Relaxed structures: Cmcm ZrGe2(010) on I4mm Pb2ZrTiO6(110) [perovskite (100)]

5 cells of ZrGe2(010) on 2 of Pb2ZrTiO6(110), with [10-2] along [1-10]; the film is strained by −2.4% and −4.8% in the plane and +3.2% along its normal. The learned potential PET-MAD placed the film on the substrate, for up to three pairs of terminations. DFT then relaxed up to 6 Å on each side of the interface, with the rest of the substrate held and the rest of the film rigid, and the same atoms of each slab alone.

The interface (40 Ge, 60 O, 20 Pb, 10 Ti and 30 Zr atoms), relaxed in r2SCAN+rVV10:
160
Lattice="5.5953 5.7694 0 -5.9489 5.7694 0 0 0 48" pbc="T T F"
Pb 1.294 1.429 7.133
O -0.969 1.557 7.106
Pb 1.118 7.198 7.133
O -1.146 7.326 7.106
O 1.717 3.702 7.235
Pb -1.679 3.868 7.208
O 1.54 9.471 7.235
Pb -1.856 9.637 7.208
O -0.027 5.159 8.999
O -2.955 5.53 9.022
O 2.817 5.53 9.022
O -0.204 10.928 8.999
Ti 1.471 4.09 9.059
Zr -1.453 6.901 9.1
Zr 4.319 6.901 9.1
Ti 1.294 9.859 9.059
O 0.627 2.264 9.201
O -2.34 2.859 9.158
O 0.45 8.033 9.201
O -2.517 8.628 9.158
O -4.029 3.917 11.068
O 1.743 3.917 11.068
O -1.052 1.108 11.19
Pb -1.587 4.1 11.162
O -1.229 6.878 11.19
Pb -4.516 7.1 11.216
Pb 1.256 7.1 11.216
Pb -1.764 9.869 11.162
Ti -1.277 1.239 13.147
O 0.276 2.449 13.147
O -2.594 2.515 13.147
Zr -4.265 4.136 13.147
Zr 1.508 4.136 13.147
O -2.616 5.418 13.147
O 3.156 5.418 13.147
O -5.667 5.496 13.147
O 0.105 5.496 13.147
Ti -1.454 7.008 13.147
O 0.1 8.218 13.147
O -2.77 8.285 13.147
O -1.081 1.049 15.097
O -1.258 6.818 15.097
O -4.056 3.934 15.215
O 1.716 3.933 15.215
Pb -1.526 4.279 15.156
Pb -4.501 7.164 15.156
Pb 1.271 7.164 15.156
Pb -1.703 10.049 15.156
Zr -1.29 1.251 17.165
O 0.358 2.534 17.165
O -2.692 2.611 17.165
Ti -4.252 4.124 17.165
Ti 1.52 4.124 17.165
O -2.698 5.334 17.165
O 3.074 5.334 17.165
O -5.568 5.4 17.165
O 0.204 5.4 17.165
Zr -1.467 7.021 17.165
O 0.182 8.303 17.165
O -2.869 8.38 17.165
O -4.056 3.934 19.115
O 1.716 3.933 19.115
O -1.081 1.049 19.233
Pb -1.526 4.279 19.174
O -1.258 6.818 19.233
Pb -4.501 7.164 19.174
Pb 1.271 7.164 19.174
Pb -1.703 10.049 19.174
O 3.076 5.52 21.05
O 0.176 8.117 21.129
O 0.278 2.452 21.222
O -2.553 2.625 21.166
Zr 1.585 4.13 21.222
O 0.012 5.36 21.19
Ti -1.413 7.004 21.214
Ti 4.301 7.022 21.207
O -2.73 8.299 21.228
Zr 1.308 9.877 21.209
O -2.688 5.454 21.275
O -0.14 11.227 21.296
Pb -1.392 4.225 22.92
Pb -4.283 7.112 23.009
O -1.12 6.773 23.14
O 4.194 6.89 23.143
Pb 1.335 7.098 23.088
O 1.78 4.196 23.265
O 1.359 9.496 23.255
Pb -1.536 10.222 23.326
O 0.475 2.464 24.989
O -5.585 5.602 24.971
O -3.04 5.575 24.993
O -2.938 8.194 25.029
Zr -1.351 1.571 25.228
Ti 1.088 9.773 25.231
Ti 1.933 4.047 25.252
Zr -1.256 6.551 25.273
O -2.852 2.936 25.527
O 0.274 5.142 25.509
O 3.237 5.481 25.456
O -0.173 8.341 25.472
Zr -4.264 6.898 26.106
Zr 0.274 4.685 27.641
Zr -2.856 3.449 27.65
Zr 3.771 5.618 27.67
Zr -0.748 8.274 27.693
Ge 2.562 3.226 27.939
Ge 0.444 10.652 27.947
Ge -0.504 2.099 28.109
Ge -2.075 6.032 28.109
Ge 1.514 6.945 28.335
Ge 1.05 2.915 29.916
Ge -3.634 5.235 29.92
Ge -1.468 9.845 29.912
Ge -0.251 6.381 30.002
Ge 3.265 7.533 30.001
Zr -0.021 0.6 30.832
Zr 2.123 5.237 30.84
Zr -2.562 7.55 30.83
Zr 0.891 8.679 30.84
Zr -1.292 4.073 30.852
Ge -0.661 2.344 33.03
Ge -3.005 3.499 33.045
Ge 2.767 3.498 33.03
Ge 0.422 4.652 33.045
Ge -1.921 5.805 33.03
Ge 3.85 5.806 33.045
Ge -4.266 6.96 33.045
Ge 1.507 6.959 33.03
Ge -0.838 8.114 33.045
Ge 0.246 10.421 33.03
Zr 1.052 2.923 35.252
Zr -3.636 5.231 35.252
Zr -0.208 6.385 35.252
Zr 3.22 7.538 35.252
Zr -1.469 9.846 35.252
Ge -0.032 0.615 36.07
Ge -1.292 4.077 36.07
Ge 2.136 5.231 36.07
Ge -2.553 7.538 36.07
Ge 0.875 8.692 36.07
Ge -3.005 3.491 37.862
Ge 0.423 4.645 37.862
Ge 3.851 5.799 37.862
Ge -4.265 6.952 37.862
Ge -0.837 8.106 37.862
Zr -0.66 2.337 38.535
Zr 2.767 3.491 38.535
Zr -1.921 5.798 38.535
Zr 1.507 6.952 38.535
Zr 0.246 10.414 38.535
Ge -0.03 0.614 40.834
Ge -1.29 4.076 40.834
Ge 2.137 5.229 40.834
Ge -2.551 7.537 40.834
Ge 0.877 8.691 40.834
Ge 1.054 2.919 40.883
Ge -3.635 5.227 40.883
Ge -0.207 6.381 40.883
Ge 3.221 7.534 40.883
Ge -1.467 9.842 40.883

The strained slab of Cmcm ZrGe2(010) alone (40 Ge and 20 Zr atoms), relaxed in r2SCAN+rVV10:
60
Lattice="5.5953 5.7694 0 -5.9489 5.7694 0 0 0 26.88" pbc="T T F"
Ge -0.693 2.357 5.734
Ge 2.888 3.627 5.734
Zr 3.895 5.877 6.707
Zr -2.871 3.504 6.825
Zr 0.524 4.498 6.775
Zr -4.277 7.255 6.775
Zr -0.883 8.249 6.825
Ge -1.877 5.877 7.284
Ge 1.511 6.959 7.301
Ge 0.33 10.564 7.301
Ge 1.098 2.992 8.923
Ge 3.365 7.633 8.888
Ge -1.524 9.89 8.888
Ge -3.573 5.301 9.089
Ge -0.181 6.452 9.089
Zr 0.018 0.662 9.908
Zr -1.232 4.142 9.913
Zr 2.177 5.322 9.908
Zr -2.522 7.611 9.912
Zr 0.921 8.761 9.877
Ge -0.616 2.415 12.096
Ge -2.961 3.57 12.111
Ge 2.812 3.568 12.096
Ge 0.467 4.723 12.111
Ge -1.876 5.876 12.096
Ge 3.895 5.877 12.111
Ge -4.221 7.031 12.111
Ge 1.551 7.03 12.096
Ge -0.793 8.185 12.111
Ge 0.291 10.492 12.096
Zr 1.097 2.994 14.318
Zr -3.591 5.301 14.318
Zr -0.164 6.455 14.318
Zr 3.264 7.609 14.318
Zr -1.424 9.917 14.318
Ge 0.013 0.686 15.135
Ge -1.247 4.148 15.135
Ge 2.18 5.301 15.135
Ge -2.508 7.609 15.135
Ge 0.92 8.763 15.135
Ge -2.96 3.562 16.928
Ge 0.468 4.716 16.928
Ge 3.896 5.87 16.928
Ge -4.221 7.023 16.928
Ge -0.793 8.177 16.928
Zr -0.616 2.408 17.6
Zr 2.812 3.561 17.6
Zr -1.876 5.869 17.6
Zr 1.552 7.023 17.6
Zr 0.291 10.485 17.6
Ge 0.015 0.685 19.9
Ge 1.098 2.99 19.949
Ge -1.246 4.146 19.9
Ge -3.59 5.298 19.949
Ge 2.182 5.3 19.9
Ge -0.162 6.451 19.949
Ge -2.506 7.608 19.9
Ge 3.266 7.605 19.949
Ge 0.922 8.762 19.9
Ge -1.423 9.913 19.949

The interface (40 Ge, 60 O, 20 Pb, 10 Ti and 30 Zr atoms), relaxed in r2SCAN+rVV10:
160
Lattice="5.5953 5.7694 0 -5.9489 5.7694 0 0 0 48" pbc="T T F"
Pb 1.294 1.429 7.097
O -0.969 1.557 7.07
Pb 1.118 7.198 7.097
O -1.146 7.326 7.07
O 1.717 3.702 7.199
Pb -1.679 3.868 7.171
O 1.54 9.471 7.199
Pb -1.856 9.637 7.171
Ti 1.471 4.09 9.022
O -0.027 5.159 8.963
O -2.955 5.53 8.986
O 2.817 5.53 8.986
Ti 1.294 9.859 9.022
O -0.204 10.928 8.963
O -2.34 2.859 9.121
Zr -1.453 6.901 9.064
Zr 4.319 6.901 9.064
O -2.517 8.628 9.121
O 0.627 2.264 9.165
O 0.45 8.033 9.165
O -4.029 3.917 11.031
O 1.743 3.917 11.031
Pb -1.587 4.1 11.125
Pb -1.764 9.869 11.125
O -1.052 1.108 11.153
O -1.229 6.878 11.153
Pb -4.516 7.1 11.18
Pb 1.256 7.1 11.18
Ti -1.277 1.239 13.11
O 0.276 2.449 13.11
O -2.594 2.515 13.11
Zr -4.265 4.136 13.11
Zr 1.508 4.136 13.11
O -2.616 5.418 13.11
O 3.156 5.418 13.11
O -5.667 5.496 13.11
O 0.105 5.496 13.11
Ti -1.454 7.008 13.11
O 0.1 8.218 13.11
O -2.77 8.285 13.11
O -1.081 1.049 15.061
Pb -1.526 4.279 15.12
O -1.258 6.818 15.061
Pb -4.501 7.164 15.12
Pb 1.271 7.164 15.12
Pb -1.703 10.049 15.12
O -4.056 3.934 15.178
O 1.716 3.933 15.178
Zr -1.29 1.251 17.129
O 0.358 2.534 17.129
O -2.692 2.611 17.129
Ti -4.252 4.124 17.129
Ti 1.52 4.124 17.129
O -2.698 5.334 17.129
O 3.074 5.334 17.129
O -5.568 5.4 17.129
O 0.204 5.4 17.129
Zr -1.467 7.021 17.129
O 0.182 8.303 17.129
O -2.869 8.38 17.129
O -4.056 3.934 19.079
O 1.716 3.933 19.079
Pb -1.526 4.279 19.138
Pb -4.501 7.164 19.138
Pb 1.271 7.164 19.138
Pb -1.703 10.049 19.138
O -1.081 1.049 19.197
O -1.258 6.818 19.197
Ti -1.289 1.257 21.133
O -2.6 2.525 21.127
O 0.269 2.458 21.093
Zr 1.496 4.128 21.148
O 3.161 5.415 21.12
O -2.637 5.464 21.127
Ti -1.453 6.995 21.144
O -5.635 5.492 21.168
O 0.098 5.511 21.207
O 0.068 8.23 21.152
O -2.749 8.293 21.157
Zr 1.363 9.862 21.156
Pb -4.447 7.021 23.045
Pb -1.6 9.974 22.997
O -1.069 1.058 23.058
O 1.736 3.966 23.198
O -4.066 4.059 23.223
Pb 1.226 6.956 23.222
Pb -1.519 4.279 23.274
O -1.308 6.856 23.255
O -0.124 3.005 24.994
O 3.331 5.121 25.01
O -5.3 5.812 25.025
O 2.542 8.086 25.017
Zr -1.245 1.212 25.109
Ti 1.58 4.099 25.126
Ti 1.358 9.841 25.152
O 0.565 5.714 25.346
Zr -1.52 7.045 25.348
O -2.511 5.11 25.381
O -3.263 8.133 25.422
O -0.224 8.768 25.38
Ge -0.217 3.341 26.984
Ge 3.437 4.791 26.982
Ge -4.967 5.908 26.967
Ge 2.198 7.996 26.985
Zr 2.26 2.406 27.781
Zr -2.52 4.668 27.771
Zr 0.943 5.732 27.773
Zr -0.23 9.233 27.812
Ge -1.369 6.946 27.936
Zr -1.195 1.184 28.145
Ge -1.853 2.951 30.136
Ge -4.169 4.077 30.068
Ge 1.6 4.074 30.065
Ge -0.744 5.204 30.139
Ge -3.118 6.396 30.134
Ge 2.652 6.36 30.147
Ge 0.367 7.524 30.14
Ge -2.007 8.714 30.141
Ge -0.896 10.971 30.142
Ge 0.541 1.787 30.154
Zr -0.114 3.498 32.337
Zr 3.314 4.652 32.337
Zr -4.802 5.806 32.337
Zr -1.375 6.96 32.337
Zr 2.053 8.113 32.337
Ge -1.198 1.19 33.155
Ge 2.23 2.344 33.155
Ge -2.458 4.652 33.155
Ge 0.969 5.806 33.155
Ge -0.291 9.267 33.155
Ge 0.517 1.764 34.9
Ge -4.171 4.072 34.9
Ge -0.743 5.226 34.9
Ge 2.685 6.38 34.9
Ge -2.004 8.688 34.9
Zr -1.826 2.918 35.719
Zr 1.601 4.072 35.719
Zr 5.029 5.226 35.719
Zr -3.087 6.38 35.719
Zr 0.341 7.534 35.719
Ge -1.191 1.19 37.927
Ge 2.237 2.344 37.927
Ge -2.452 4.652 37.927
Ge 0.976 5.806 37.927
Ge -0.284 9.267 37.927
Ge -0.111 3.497 37.952
Ge 3.317 4.651 37.952
Ge -4.799 5.804 37.952
Ge -1.371 6.958 37.952
Ge 2.056 8.112 37.952
Zr 0.521 1.767 40.138
Zr -4.167 4.075 40.138
Zr -0.74 5.229 40.138
Zr 2.688 6.382 40.138
Zr -2 8.69 40.138
Ge -1.821 2.919 40.934
Ge 1.607 4.073 40.934
Ge 5.035 5.227 40.934
Ge -3.082 6.381 40.934
Ge 0.346 7.535 40.934

The strained slab of Cmcm ZrGe2(010) alone (40 Ge and 20 Zr atoms), relaxed in r2SCAN+rVV10:
60
Lattice="5.5953 5.7694 0 -5.9489 5.7694 0 0 0 26.88" pbc="T T F"
Ge -4.796 5.792 6.543
Ge 2.059 8.086 6.543
Ge -0.105 3.49 6.631
Ge 3.317 4.619 6.632
Ge -1.369 6.939 6.649
Zr -1.192 1.17 7.366
Zr 2.23 2.314 7.365
Zr -2.462 4.62 7.364
Zr 0.981 5.795 7.365
Zr -0.276 9.259 7.364
Ge 0.522 1.744 9.571
Ge -1.822 2.899 9.555
Ge -4.166 4.055 9.566
Ge 1.606 4.055 9.561
Ge -0.74 5.208 9.572
Ge 5.033 5.211 9.555
Ge -3.083 6.359 9.557
Ge 2.69 6.365 9.571
Ge 0.345 7.519 9.557
Ge -1.998 8.671 9.572
Zr -0.109 3.478 11.772
Zr 3.319 4.632 11.772
Zr -4.797 5.785 11.772
Zr -1.369 6.939 11.772
Zr 2.059 8.093 11.772
Ge -1.193 1.17 12.59
Ge 2.235 2.324 12.59
Ge -2.453 4.632 12.59
Ge 0.975 5.786 12.59
Ge -0.286 9.247 12.59
Ge 0.523 1.744 14.335
Ge -4.166 4.052 14.335
Ge -0.738 5.206 14.335
Ge 2.69 6.36 14.335
Ge -1.998 8.667 14.335
Zr -1.821 2.898 15.154
Zr 1.607 4.052 15.154
Zr 5.035 5.206 15.154
Zr -3.081 6.36 15.154
Zr 0.346 7.514 15.154
Ge -1.186 1.17 17.363
Ge 2.242 2.324 17.363
Ge -0.106 3.477 17.387
Ge -2.446 4.632 17.363
Ge 3.322 4.631 17.387
Ge -4.794 5.784 17.387
Ge 0.981 5.785 17.363
Ge -1.366 6.938 17.387
Ge 2.062 8.092 17.387
Ge -0.279 9.247 17.363
Zr 0.526 1.747 19.573
Zr -4.162 4.054 19.573
Zr -0.734 5.208 19.573
Zr 2.694 6.362 19.573
Zr -1.995 8.67 19.573
Ge -1.816 2.899 20.369
Ge 1.612 4.053 20.369
Ge 5.04 5.207 20.369
Ge -3.076 6.361 20.369
Ge 0.352 7.515 20.369

The interface (40 Ge, 60 O, 20 Pb, 10 Ti and 30 Zr atoms), relaxed in r2SCAN+rVV10:
160
Lattice="5.5953 5.7694 0 -5.9489 5.7694 0 0 0 48" pbc="T T F"
O 0.216 2.483 7.181
O -2.659 5.479 7.189
O 0.097 5.491 7.245
O 3.113 5.479 7.189
O 0.039 8.253 7.181
O -0.08 11.26 7.245
O -2.594 2.519 7.268
Zr -4.258 4.131 7.264
Zr 1.514 4.131 7.264
O -2.771 8.288 7.268
Ti -1.272 1.241 7.365
Ti -1.449 7.011 7.365
Pb -1.467 4.229 9.032
Pb -1.644 9.998 9.032
Pb -4.43 7.129 9.057
Pb 1.342 7.129 9.057
O -1.112 1.079 9.16
O 1.671 3.965 9.212
O -1.289 6.848 9.16
O 1.494 9.734 9.212
O 0.354 2.541 11.23
Ti 1.515 4.126 11.232
O -2.693 5.32 11.226
O 3.079 5.32 11.226
O -5.551 5.396 11.216
O 0.221 5.396 11.216
Zr -1.466 7.015 11.241
Zr 4.306 7.015 11.241
O 0.177 8.31 11.23
O -2.873 8.36 11.192
O 2.899 8.36 11.192
Ti 1.338 9.896 11.232
O -4.056 3.934 13.157
O 1.716 3.933 13.157
Pb -1.526 4.279 13.216
Pb -4.501 7.164 13.216
Pb 1.271 7.164 13.216
Pb -1.703 10.049 13.216
O -1.081 1.049 13.275
O -1.258 6.818 13.275
Ti -1.277 1.239 15.225
O 0.276 2.449 15.225
O -2.594 2.515 15.225
Zr -4.265 4.136 15.225
Zr 1.508 4.136 15.225
O -2.616 5.418 15.225
O 3.156 5.418 15.225
O -5.667 5.496 15.225
O 0.105 5.496 15.225
Ti -1.454 7.008 15.225
O 0.1 8.218 15.225
O -2.77 8.285 15.225
O -1.081 1.049 17.176
Pb -1.526 4.279 17.234
O -1.258 6.818 17.176
Pb -4.501 7.164 17.234
Pb 1.271 7.164 17.234
Pb -1.703 10.049 17.234
O -4.056 3.934 17.293
O 1.716 3.933 17.293
Zr -1.29 1.251 19.244
O 0.358 2.534 19.244
O -2.692 2.611 19.244
Ti -4.252 4.124 19.244
Ti 1.52 4.124 19.244
O -2.698 5.334 19.244
O 3.074 5.334 19.244
O -5.568 5.4 19.244
O 0.204 5.4 19.244
Zr -1.467 7.021 19.244
O 0.182 8.303 19.244
O -2.869 8.38 19.244
O 1.619 3.861 21.181
O -4.011 4.061 21.211
Pb -1.526 4.287 21.165
Pb -4.422 7.141 21.181
Pb -1.711 9.967 21.163
O -0.92 0.988 21.316
O -1.339 6.857 21.294
Pb 1.22 7.1 21.287
O 3.078 5.409 22.96
O 3.029 8.225 23.031
O 0.117 5.599 23.102
O 0.02 8.387 23.077
Ti 4.276 6.911 23.214
O -2.909 8.241 23.218
Zr -4.101 4.034 23.307
Zr 1.462 4.127 23.277
O -2.63 5.526 23.343
Ti -1.463 7.042 23.285
O 0.21 2.397 23.47
O -5.555 5.475 23.595
Pb -1.58 9.824 24.868
Pb -1.307 4.158 25.064
Pb -4.604 6.958 25.098
Pb 1.534 6.961 25.111
O 4.048 6.561 25.239
O -1.128 7.284 25.247
O -3.582 3.619 25.319
O 1.37 4.323 25.363
Zr 3.994 5.938 27.33
Zr -0.779 7.837 27.254
Zr 0.736 4.537 27.419
Ge 0.241 10.31 27.388
Zr -2.996 3.486 27.59
Zr -4.095 6.831 27.902
Ge -0.516 2.365 28.075
Ge 3.026 3.459 28.051
Ge -1.68 5.617 28.238
Ge 1.617 6.91 28.188
Ge -1.152 9.819 29.668
Ge 1.234 2.903 29.91
Ge -3.522 5.124 29.901
Ge 3.416 7.494 29.911
Ge -0.007 6.303 30.003
Zr -2.345 7.504 30.746
Zr 0.138 0.575 30.788
Zr -1.112 4.017 30.773
Zr 2.38 5.17 30.751
Zr 1.064 8.607 30.787
Ge -0.466 2.288 32.956
Ge -2.81 3.443 32.972
Ge 2.962 3.442 32.956
Ge 0.617 4.597 32.972
Ge -1.726 5.75 32.956
Ge 4.045 5.751 32.972
Ge -4.071 6.904 32.972
Ge 1.702 6.904 32.956
Ge -0.643 8.058 32.972
Ge 0.441 10.365 32.956
Zr 1.247 2.867 35.178
Zr -3.441 5.175 35.178
Zr -0.013 6.329 35.178
Zr 3.415 7.483 35.178
Zr -1.274 9.79 35.178
Ge 0.163 0.559 35.996
Ge -1.097 4.021 35.996
Ge 2.331 5.175 35.996
Ge -2.358 7.483 35.996
Ge 1.07 8.637 35.996
Ge -2.81 3.435 37.788
Ge 0.618 4.589 37.788
Ge 4.046 5.743 37.788
Ge -4.07 6.897 37.788
Ge -0.642 8.051 37.788
Zr -0.465 2.281 38.461
Zr 2.962 3.435 38.461
Zr -1.726 5.743 38.461
Zr 1.702 6.896 38.461
Zr 0.441 10.358 38.461
Ge 0.165 0.558 40.76
Ge 1.249 2.863 40.809
Ge -1.095 4.02 40.76
Ge -3.44 5.171 40.809
Ge 2.332 5.174 40.76
Ge -0.012 6.325 40.809
Ge -2.356 7.481 40.76
Ge 3.416 7.479 40.809
Ge 1.072 8.635 40.76
Ge -1.272 9.787 40.809
